Relaxed surfaces of TiBaPd6S6Se2 (R-3)

Miller indices refer to the conventional cell with roughly a = 9.4 Å, c = 12.1 Å. A slab's termination, or an adsorbate's site, needn't be the most stable one. Unless it was free, the lattice is the bulk crystal's, which may come from another functional.

A (21-31) slab (4 Ba, 24 Pd, 24 S, 8 Se and 4 Ti atoms, net moment 1.5 μB), relaxed in r2SCAN with the first 29 atoms held:
64
Lattice="6.7459 0 0 -0.4875 15.1993 0 0 0 29.1081" pbc="T T F"
Se 5.083 5.053 12.242
S 1.435 4.981 12.352
S 4.942 12.843 12.461
S 1.292 12.758 12.564
Pd 3.234 3.597 13.014
Pd 4.713 15.152 12.951
Ba 3.199 7.499 13.053
Pd 3.163 11.4 13.093
Pd 1.196 15.045 13.156
S 5.105 2.24 13.543
S 1.455 2.154 13.646
S 4.963 10.017 13.755
Pd -0.064 5.966 13.902
Se 1.314 9.944 13.865
Ti -0.334 12.079 14.554
Pd 6.629 2.992 15.206
Se 4.763 14.213 15.244
S 1.114 14.141 15.353
S 5.11 6.804 15.462
S 1.459 6.718 15.565
Pd 4.881 9.112 15.953
Pd 2.914 12.757 16.015
Ba 3.366 1.459 16.055
Pd 3.33 5.361 16.094
Pd 1.364 9.005 16.157
S 4.785 11.4 16.544
S 1.135 11.314 16.647
S 5.13 3.977 16.757
Se 1.481 3.905 16.866
S 1.599 3.704 9.033
S 4.846 3.785 9.042
Se 4.82 11.155 9.1
S 1.353 11.223 9.171
Ti -0.066 9.453 9.535
Pd 6.574 2.419 9.788
Pd 4.696 5.89 9.943
Pd 3.242 2.41 10.046
Pd 2.996 9.691 9.961
Pd 1.655 5.744 10.096
Ba 3.043 13.58 10.102
S 4.781 8.208 10.446
S 1.403 8.017 10.598
Se 1.519 0.775 10.738
S 4.966 0.925 10.674
Pd -0.257 11.941 10.887
Ti 0.038 3.12 12.095
Pd 6.443 8.978 12.182
Pd -0.365 15.155 16.982
Ti 6.414 5.88 17.188
Pd 6.338 12.349 18.143
Se 5.567 8.252 18.279
S 2.177 8.118 18.393
S 5.296 0.782 18.494
S 1.705 0.787 18.583
Pd 5.262 3.028 18.802
Pd 3.016 14.509 18.822
Pd 3.895 6.566 18.875
Pd 2.086 3.049 19.011
Ba 3.199 10.821 19.154
Pd 0.657 6.675 19.307
S 5.596 5.207 19.657
S 4.826 13.252 19.664
Se 1.213 13.13 19.811
S 2.325 5.181 19.927

A (01-12) slab (6 Ba, 36 Pd, 36 S, 12 Se and 6 Ti atoms), relaxed in r2SCAN with the first 32 atoms held:
96
Lattice="6.7459 0 0 -0.0285 18.929 0 0 0 29.2467" pbc="T T F"
Pd 6.682 8.17 12.72
Pd 6.668 17.634 12.72
Pd 3.33 5.898 12.82
Pd 3.316 15.362 12.82
S 1.302 2.49 13.834
S 1.288 11.955 13.834
S 4.952 2.615 13.883
Ti 6.579 4.717 13.915
S 1.459 6.82 13.948
Ba 3.199 9.449 13.915
S 4.938 12.079 13.883
Ti 6.564 14.182 13.915
S 1.445 16.284 13.948
Ba 3.184 18.914 13.915
S 5.11 6.944 13.997
S 5.095 16.409 13.997
Pd 3.081 3.537 15.011
Pd 3.067 13.001 15.011
Pd 6.476 1.265 15.111
Pd 6.461 10.729 15.111
S 1.282 4.593 16.123
S 1.267 14.058 16.123
Se 4.93 4.72 16.159
Se 4.916 14.184 16.159
Pd 1.364 6.962 16.306
Pd 4.881 7.189 16.345
Pd 1.349 16.427 16.306
Pd 4.866 16.654 16.345
S 4.977 0.094 16.527
Se 1.314 9.432 16.492
S 4.963 9.558 16.527
Se 1.3 18.896 16.492
Pd 3.286 0.943 8.381
Pd 3.272 10.407 8.381
S 1.403 7.588 8.818
S 5.041 7.734 8.844
S 1.389 17.052 8.818
S 5.027 17.198 8.844
S 1.395 2.033 8.972
Ba 3.383 4.871 8.993
S 1.381 11.498 8.972
Ba 3.369 14.335 8.993
S 5.131 2.093 9.083
S 5.117 11.557 9.083
Ti 0.074 0.025 9.527
Ti 0.06 9.489 9.527
Pd 6.684 3.738 9.705
Pd 6.67 13.202 9.705
Pd 6.581 6.438 10.218
Pd 3.201 8.369 10.184
Pd 6.567 15.902 10.218
Pd 3.187 17.834 10.184
S 1.46 9.358 11.433
Se 5.054 9.46 11.405
S 1.446 18.823 11.433
Se 5.04 18.924 11.405
Pd 1.555 2.241 11.467
Pd 4.888 2.438 11.504
Se 1.467 4.813 11.515
S 5.091 4.9 11.534
Pd 1.541 11.706 11.467
Pd 4.873 11.903 11.504
Se 1.453 14.277 11.515
S 5.076 14.365 11.534
Pd 6.54 3.387 17.503
Pd 6.526 12.851 17.503
Pd 3.192 1.17 17.552
Pd 3.178 10.634 17.552
S 1.348 2.092 18.701
S 5.015 2.092 18.729
S 1.264 7.271 18.689
S 4.934 7.417 18.72
S 1.334 11.556 18.701
S 5 11.557 18.729
S 1.25 16.736 18.689
S 4.92 16.882 18.72
Ba 3.113 4.691 18.828
Ba 3.098 14.155 18.828
Ti 6.66 9.396 19.225
Ti 6.646 18.86 19.225
Pd 3.072 8.415 19.786
Pd 3.058 17.88 19.786
Pd 6.436 6.002 19.893
Pd 6.422 15.466 19.893
Pd 1.096 2.202 21.043
Pd 5.014 2.366 21.044
Pd 1.082 11.667 21.043
Pd 5 11.83 21.044
S 1.329 9.326 21.068
Se 4.879 9.391 21.136
S 1.315 18.79 21.068
Se 4.865 18.856 21.136
S 5.312 4.609 21.446
S 5.298 14.073 21.446
Se 0.801 4.538 21.6
Se 0.787 14.003 21.6

A (02-21) slab (6 Ba, 36 Pd, 36 S, 12 Se and 6 Ti atoms, net moment 0.7 μB), relaxed in r2SCAN:
96
Lattice="9.6623 0 0 -0.3824 16.4982 0 0 0 27.3818" pbc="T T F"
Ba 5.001 13.556 7.924
S -0.235 10.989 8.529
Se 2.277 15.021 8.543
S 4.56 2.619 8.589
S 7.199 15.586 8.83
Se 6.628 6.932 8.902
S 2.634 7.35 8.932
Pd 1.159 9.122 8.926
S 4.786 10.66 8.896
Pd 0.97 12.99 8.945
Pd 5.9 0.759 9.013
Pd 5.597 4.718 9.02
Pd 7.132 10.809 9.018
S -0.035 2.294 9.103
Pd 2.271 2.424 9.07
Ti 9.337 0.159 10.233
Ti 4.652 8.168 10.251
S -0.212 14.175 10.513
Pd 2.244 5.806 10.742
Pd 3.595 11.795 10.689
Pd 7.083 14.057 10.677
Pd 3.332 15.76 10.687
S 2.051 0.931 10.778
S 4.589 5.751 10.76
S 6.771 9.421 10.836
Se 2.487 9.622 10.828
Pd 8.543 3.451 10.906
S -0.121 5.624 10.929
Pd 8.086 7.487 10.895
S 4.723 13.882 10.908
Se 7.251 1.356 10.968
Ba 9.4 11.082 11.612
Ba 4.548 2.738 11.677
S 2.392 12.682 12.564
Pd 0.864 14.511 12.574
Pd 0.953 1.975 12.677
Se 1.977 4.262 12.7
S 7.347 4.365 12.725
Pd 5.915 6.263 12.659
S 4.541 8.201 12.659
Pd 5.677 10.323 12.703
Se 6.782 12.581 12.704
S 9.07 16.399 12.655
Pd 2.15 8.141 12.795
S 9.406 8.055 12.837
S 4.328 16.232 12.842
Pd 6.703 16.334 12.913
Ti 9.457 5.528 13.691
Ti 4.434 13.777 13.691
S 9.507 3.002 14.545
Pd 2.166 11.221 14.468
S 4.54 11.323 14.54
Pd 7.101 2.916 14.587
Pd 3.574 0.733 14.679
S 4.71 2.855 14.723
Pd 3.336 4.793 14.723
S 1.903 6.691 14.657
Se 7.274 6.795 14.682
Pd 8.298 9.081 14.705
S -0.202 11.155 14.727
Se 2.087 14.974 14.678
Pd 8.004 13.043 14.808
S 6.476 14.872 14.817
Ba 4.702 8.319 15.705
Ba 9.131 16.473 15.77
Se 2 9.7 16.413
S 2.48 1.636 16.546
Pd 1.165 3.569 16.487
S 9.372 5.433 16.453
Pd 0.708 7.605 16.476
S 4.146 13.672 16.473
Se 6.763 1.435 16.553
S 4.662 5.305 16.622
Pd 7.007 5.25 16.64
S 7.199 10.125 16.604
Pd 5.536 11.795 16.695
Pd 1.785 13.498 16.705
Pd 5.273 15.759 16.693
S 9.08 13.379 16.869
Ti 4.598 2.888 17.13
Ti -0.086 10.897 17.149
Pd 6.98 8.633 18.312
S 9.286 8.762 18.279
Pd 2.119 0.248 18.364
Pd 3.654 6.338 18.362
Pd 3.351 10.298 18.369
Pd 7.898 14.565 18.437
S 4.464 0.396 18.486
Pd 8.092 1.935 18.456
S 6.617 3.706 18.45
Se 2.623 4.124 18.48
S 1.669 11.969 18.552
S 4.691 8.438 18.793
Se 6.591 12.533 18.838
S 9.485 0.068 18.853
Ba 3.867 13.998 19.458
